Relaxed surfaces of YMnCo3B (P6/mmm)

Miller indices refer to the conventional cell with roughly a = 5.0 Å, c = 6.8 Å. A slab's termination, or an adsorbate's site, needn't be the most stable one. Unless it was free, the lattice is the bulk crystal's, which may come from another functional.

A (0001) slab (4 B, 12 Co, 4 Mn and 4 Y atoms, net moment 1.4 μB), relaxed in r2SCAN with the first 12 atoms held:
24
Lattice="5.0944 0 0 -2.5472 4.4119 0 0 0 27.0841" pbc="T T F"
Mn 2.547 1.471 6.417
Mn 0 2.941 6.417
Y 0 0 6.71
Co 2.547 0 8.422
Co -1.274 2.206 8.422
Co 1.274 2.206 8.422
Y 0 0 9.854
B 2.547 1.471 9.854
B 0 2.941 9.854
Co 2.547 0 11.277
Co -1.274 2.206 11.277
Co 1.274 2.206 11.277
Y 0 0 13.335
Mn 2.547 1.471 13.295
Mn 0 2.941 13.295
Co 2.547 0 15.336
Co -1.274 2.206 15.336
Co 1.274 2.206 15.336
B 2.547 1.471 16.769
B 0 2.941 16.769
Y 0 0 16.914
Co 2.547 0 18.152
Co -1.274 2.206 18.152
Co 1.274 2.206 18.152

A (0001) slab (4 B, 12 Co, 4 Mn and 4 Y atoms, net moment 1.5 μB), relaxed in r2SCAN with the first 12 atoms held:
24
Lattice="5.0944 0 0 -2.5472 4.4119 0 0 0 27.0841" pbc="T T F"
Co 2.547 0 6.426
Co -1.274 2.206 6.426
Co 1.274 2.206 6.426
Y 0 0 7.671
B 2.547 1.471 7.808
B 0 2.941 7.808
Co 2.547 0 9.242
Co -1.274 2.206 9.242
Co 1.274 2.206 9.242
Y 0 0 11.277
Mn 2.547 1.471 11.277
Mn 0 2.941 11.277
Co 2.547 0 13.31
Co -1.274 2.206 13.31
Co 1.274 2.206 13.31
Y 0 0 14.659
B 2.547 1.471 14.745
B 0 2.941 14.745
Co 2.547 0 16.163
Co -1.274 2.206 16.163
Co 1.274 2.206 16.163
Y 0 0 17.817
Mn 2.547 1.471 18.169
Mn 0 2.941 18.169

A (0001) slab with CO2H added as an adsorbate (12 B, 1 C, 36 Co, 1 H, 12 Mn, 2 O and 12 Y atoms, net moment 2.5 μB), relaxed in r2SCAN with the first 36 atoms held:
76
Lattice="0 8.8238 0 -7.6417 4.4119 0 0 0 27.0841" pbc="T T F"
Co -3.821 2.206 6.426
Co -1.274 2.206 6.426
Co -5.094 4.412 6.426
Co 0 4.412 6.426
Co -6.368 6.618 6.426
Co -3.821 6.618 6.426
Co -1.274 6.618 6.426
Co -2.547 8.824 6.426
Co -6.368 11.03 6.426
Y 0 0 7.671
Y -2.547 4.412 7.671
Y -5.094 8.824 7.671
B -2.547 1.471 7.808
B -5.094 2.941 7.808
B 0 2.941 7.808
B -5.094 5.883 7.808
B 0 5.883 7.808
B -2.547 7.353 7.808
Co -3.821 2.206 9.242
Co -1.274 2.206 9.242
Co -5.094 4.412 9.242
Co 0 4.412 9.242
Co -6.368 6.618 9.242
Co -3.821 6.618 9.242
Co -1.274 6.618 9.242
Co -2.547 8.824 9.242
Co -6.368 11.03 9.242
Y 0 0 11.277
Mn -2.547 1.471 11.277
Mn -5.094 2.941 11.277
Mn 0 2.941 11.277
Y -2.547 4.412 11.277
Mn -5.094 5.883 11.277
Mn 0 5.883 11.277
Mn -2.547 7.353 11.277
Y -5.094 8.824 11.277
Co -1.273 2.204 13.316
Co -5.09 4.415 13.306
Co -6.366 6.627 13.312
Co -3.818 6.624 13.309
Co -1.277 6.615 13.31
Co -7.637 8.823 13.31
Co -2.548 8.824 13.316
Co -6.367 11.018 13.306
Co -3.817 11.024 13.306
Y -7.637 4.413 14.648
Y -2.537 4.413 14.656
B -5.092 5.886 14.733
B -2.548 7.356 14.749
Y -5.092 8.817 14.691
B -7.639 10.292 14.735
B -2.544 10.29 14.743
B -5.096 11.764 14.726
B -0.007 2.94 14.753
Co -3.815 2.217 16.141
Co -5.085 4.406 16.131
Co -6.366 11.039 16.141
Co -1.285 2.207 16.184
Co -6.371 6.607 16.155
Co -3.818 6.607 16.163
Co -1.262 6.619 16.155
Co -7.64 8.828 16.166
Co -2.541 8.826 16.172
Y -7.603 4.418 17.829
Y -2.566 4.392 17.856
Y -5.071 8.862 17.929
Mn -5.091 2.971 18.12
Mn -2.518 7.311 18.125
Mn -7.626 7.35 18.149
Mn -2.564 1.494 18.19
Mn -5.101 5.858 18.168
Mn -7.613 10.321 18.16
O -3.816 9.661 19.669
C -4.433 10.839 19.721
H -5.023 3.274 20.972
O -4.556 11.25 21.001

A (0001) slab with CO2H added as an adsorbate (12 B, 1 C, 36 Co, 1 H, 12 Mn, 2 O and 12 Y atoms, net moment 3.3 μB), relaxed in r2SCAN with the first 36 atoms held:
76
Lattice="0 8.8238 0 -7.6417 4.4119 0 0 0 27.0841" pbc="T T F"
Co -3.821 2.206 6.426
Co -1.274 2.206 6.426
Co -5.094 4.412 6.426
Co 0 4.412 6.426
Co -6.368 6.618 6.426
Co -3.821 6.618 6.426
Co -1.274 6.618 6.426
Co -2.547 8.824 6.426
Co -6.368 11.03 6.426
Y 0 0 7.671
Y -2.547 4.412 7.671
Y -5.094 8.824 7.671
B -2.547 1.471 7.808
B -5.094 2.941 7.808
B 0 2.941 7.808
B -5.094 5.883 7.808
B 0 5.883 7.808
B -2.547 7.353 7.808
Co -3.821 2.206 9.242
Co -1.274 2.206 9.242
Co -5.094 4.412 9.242
Co 0 4.412 9.242
Co -6.368 6.618 9.242
Co -3.821 6.618 9.242
Co -1.274 6.618 9.242
Co -2.547 8.824 9.242
Co -6.368 11.03 9.242
Y 0 0 11.277
Mn -2.547 1.471 11.277
Mn -5.094 2.941 11.277
Mn 0 2.941 11.277
Y -2.547 4.412 11.277
Mn -5.094 5.883 11.277
Mn 0 5.883 11.277
Mn -2.547 7.353 11.277
Y -5.094 8.824 11.277
Co -1.269 2.203 13.314
Co -5.104 4.412 13.311
Co -6.371 6.622 13.312
Co -3.826 6.628 13.312
Co -1.266 6.629 13.307
Co -7.635 8.824 13.313
Co -2.545 8.825 13.307
Co -6.369 11.028 13.304
Co -3.823 11.017 13.306
Y -2.553 4.415 14.622
B -2.536 1.468 14.741
B -0.004 2.945 14.742
B -5.096 5.884 14.734
B -2.553 7.358 14.734
Y -5.088 8.829 14.697
Y -0.002 8.824 14.693
B -7.64 10.293 14.735
B -5.097 11.762 14.727
Co -3.814 2.208 16.139
Co -5.09 4.411 16.143
Co -6.369 6.622 16.145
Co -1.281 6.621 16.142
Co -1.273 2.21 16.174
Co -0.014 4.419 16.156
Co -3.822 6.608 16.155
Co -2.54 8.821 16.161
Co -6.37 11.032 16.155
Y -2.564 4.412 17.764
Y -7.594 4.483 17.953
Y -5.134 8.74 17.957
Mn -5.051 5.853 18.099
Mn -0.029 5.944 18.116
Mn -2.544 7.346 18.144
Mn -2.575 10.286 18.138
Mn -5.08 11.714 18.107
Mn -0.046 2.99 18.163
O -6.435 5.642 19.53
O -6.387 7.941 19.657
C -5.71 6.765 19.858
H -5.211 6.694 20.824

A (0001) slab (12 B, 36 Co, 12 Mn and 12 Y atoms, net moment 4.6 μB), relaxed in r2SCAN with the first 36 atoms held:
72
Lattice="0 8.8238 0 -7.6417 4.4119 0 0 0 27.0841" pbc="T T F"
Co -3.821 2.206 6.426
Co -1.274 2.206 6.426
Co -5.094 4.412 6.426
Co 0 4.412 6.426
Co -6.368 6.618 6.426
Co -3.821 6.618 6.426
Co -1.274 6.618 6.426
Co -2.547 8.824 6.426
Co -6.368 11.03 6.426
Y 0 0 7.671
Y -2.547 4.412 7.671
Y -5.094 8.824 7.671
B -2.547 1.471 7.808
B -5.094 2.941 7.808
B 0 2.941 7.808
B -5.094 5.883 7.808
B 0 5.883 7.808
B -2.547 7.353 7.808
Co -3.821 2.206 9.242
Co -1.274 2.206 9.242
Co -5.094 4.412 9.242
Co 0 4.412 9.242
Co -6.368 6.618 9.242
Co -3.821 6.618 9.242
Co -1.274 6.618 9.242
Co -2.547 8.824 9.242
Co -6.368 11.03 9.242
Y 0 0 11.277
Mn -2.547 1.471 11.277
Mn -5.094 2.941 11.277
Mn 0 2.941 11.277
Y -2.547 4.412 11.277
Mn -5.094 5.883 11.277
Mn 0 5.883 11.277
Mn -2.547 7.353 11.277
Y -5.094 8.824 11.277
Co -1.273 2.206 13.306
Co -5.093 4.412 13.306
Co -0.001 4.411 13.307
Co -6.368 6.618 13.307
Co -3.822 6.618 13.306
Co -1.273 6.617 13.306
Co -2.547 8.823 13.306
Co -6.368 11.029 13.306
Co -3.821 11.029 13.306
B -2.547 1.471 14.738
B -5.095 2.941 14.739
B 0 2.941 14.741
Y -7.638 4.412 14.651
Y -2.547 4.412 14.654
B -5.095 5.882 14.74
B -0.001 5.882 14.74
B -2.547 7.353 14.738
Y -5.096 8.823 14.654
Co -2.546 8.824 16.15
Co -1.274 2.203 16.156
Co -5.093 4.411 16.156
Co -0.003 4.412 16.157
Co -6.369 6.618 16.157
Co -3.821 6.619 16.154
Co -1.274 6.62 16.155
Co -6.369 11.029 16.156
Co -3.821 11.028 16.153
Y -0.002 0.001 17.819
Y -2.549 4.412 17.814
Y -5.094 8.821 17.826
Mn -0.003 2.94 18.158
Mn -5.09 5.886 18.159
Mn -0.003 5.885 18.158
Mn -2.552 7.362 18.169
Mn -2.554 10.285 18.169
Mn -5.091 11.759 18.159
